Relaxed surfaces of VRu3 (P21/m)

Miller indices refer to the conventional cell with roughly a = 4.6 Å, b = 2.7 Å, c = 8.6 Å, beta = 90.0°. A slab's termination, or an adsorbate's site, needn't be the most stable one. Unless it was free, the lattice is the bulk crystal's, which may come from another functional.

A (001) slab (6 Ru and 2 V atoms), relaxed in r2SCAN:
8
Lattice="2.7184 0 0 0 4.619 0 0 0 21.0483" pbc="T T F"
Ru 0.68 0.236 7.384
Ru 2.039 2.545 7.418
V 2.039 4.075 9.316
Ru 0.68 1.759 9.438
Ru 2.039 2.86 11.611
V 0.68 0.544 11.733
Ru 0.68 2.074 13.63
Ru 2.039 4.383 13.665

A (001) slab with F added as an adsorbate (1 F, 24 Ru and 8 V atoms), relaxed in r2SCAN with the first 16 atoms held:
33
Lattice="5.4368 4.619 0 -5.4368 4.619 0 0 0 21.0483" pbc="T T F"
Ru -4.757 4.855 6.134
Ru -2.039 4.855 6.134
Ru 0.68 4.855 6.134
Ru 3.398 4.855 6.134
Ru -0.68 2.545 6.168
Ru 2.039 2.545 6.168
Ru -0.68 7.164 6.168
Ru 2.039 7.164 6.168
V -3.398 4.075 8.066
V -0.68 4.075 8.066
V 2.039 4.075 8.066
V 4.757 4.075 8.066
Ru -2.039 1.759 8.188
Ru 0.68 1.759 8.188
Ru -2.039 6.378 8.188
Ru 0.68 6.378 8.188
Ru -0.682 2.831 10.364
Ru 2.039 2.844 10.353
Ru -0.677 7.45 10.364
Ru 2.039 7.469 10.354
V 0.665 5.137 10.493
V 3.413 5.137 10.493
V -4.748 5.157 10.481
V -2.048 5.157 10.481
Ru -2.065 2.059 12.396
Ru 0.687 2.068 12.38
Ru -3.398 4.398 12.405
Ru -0.7 4.371 12.406
Ru 2.039 4.395 12.42
Ru 4.778 4.371 12.406
Ru -2.046 6.687 12.38
Ru 0.706 6.678 12.396
F 2.039 5.923 14.083

A (001) slab with F added as an adsorbate (1 F, 24 Ru and 8 V atoms), relaxed in r2SCAN with the first 16 atoms held:
33
Lattice="5.4368 4.619 0 -5.4368 4.619 0 0 0 21.0483" pbc="T T F"
Ru -4.757 4.855 6.134
Ru -2.039 4.855 6.134
Ru 0.68 4.855 6.134
Ru 3.398 4.855 6.134
Ru -0.68 2.545 6.168
Ru 2.039 2.545 6.168
Ru -0.68 7.164 6.168
Ru 2.039 7.164 6.168
V -3.398 4.075 8.066
V -0.68 4.075 8.066
V 2.039 4.075 8.066
V 4.757 4.075 8.066
Ru -2.039 1.759 8.188
Ru 0.68 1.759 8.188
Ru -2.039 6.378 8.188
Ru 0.68 6.378 8.188
Ru -0.673 2.853 10.357
Ru 2.033 2.853 10.357
Ru -0.677 7.479 10.358
Ru 2.037 7.479 10.358
V -4.757 5.149 10.49
V -2.031 5.159 10.49
V 0.68 5.162 10.469
V 3.391 5.159 10.49
Ru -2.065 2.085 12.371
Ru 0.68 2.083 12.401
Ru -0.688 4.377 12.397
Ru 2.047 4.377 12.397
Ru -2.013 6.704 12.371
Ru 0.68 6.659 12.377
Ru -3.401 4.367 12.452
Ru 4.761 4.367 12.452
F 0.68 0.706 14.058
